Relaxed crystal structures

Rb3AuPb4 (Pmmn), relaxed in r2SCAN+rVV10:
{"group": "Pmmn", "origin": 2, "cell": {"a": 7.085, "b": 13.152, "c": 6.841}, "sites": [["Rb", "2a", 0.25, 0.25, 0.0517], ["Rb", "4e", 0.25, 0.001, 0.6756], ["Au", "2b", 0.25, 0.75, 0.8175], ["Pb", "4e", 0.25, 0.6267, 0.1684], ["Pb", "4f", 0.5184, 0.25, 0.5338]]}

TlPbSe2 (Pmmn), relaxed in r2SCAN+rVV10:
{"group": "Pmmn", "origin": 2, "cell": {"a": 4.314, "b": 5.989, "c": 8.651}, "sites": [["Tl", "2a", 0.25, 0.25, 0.1252], ["Pb", "2a", 0.25, 0.25, 0.6252], ["Se", "2b", 0.25, 0.75, 0.126], ["Se", "2b", 0.25, 0.75, 0.6216]]}

TlPbSe2 (Cmcm), relaxed in r2SCAN+rVV10:
{"group": "Cmcm", "cell": {"a": 4.31, "b": 14.704, "c": 15.271}, "sites": [["Tl", "4c", 0, 0.1248, 0.25], ["Tl", "4c", 0, 0.8465, 0.25], ["Pb", "8f", 0, 0.3719, 0.0478], ["Se", "4c", 0, 0.4558, 0.25], ["Se", "4a", 0, 0, 0], ["Se", "8f", 0, 0.2704, 0.618]]}

TlPbSe2 (C2/m), relaxed in r2SCAN+rVV10:
{"group": "C2/m", "cell": {"a": 15.425, "b": 4.213, "c": 15.017, "beta": 105.39}, "sites": [["Tl", "4i", 0.1469, 0, 0.1977], ["Tl", "4i", 0.8947, 0, 0.29], ["Pb", "4i", 0.3824, 0, 0.0572], ["Pb", "4i", 0.3665, 0, 0.5098], ["Se", "4i", 0.4971, 0, 0.2677], ["Se", "2a", 0, 0, 0], ["Se", "2c", 0, 0, 0.5], ["Se", "4i", 0.2392, 0, 0.6243], ["Se", "4i", 0.2345, 0, 0.8811]]}
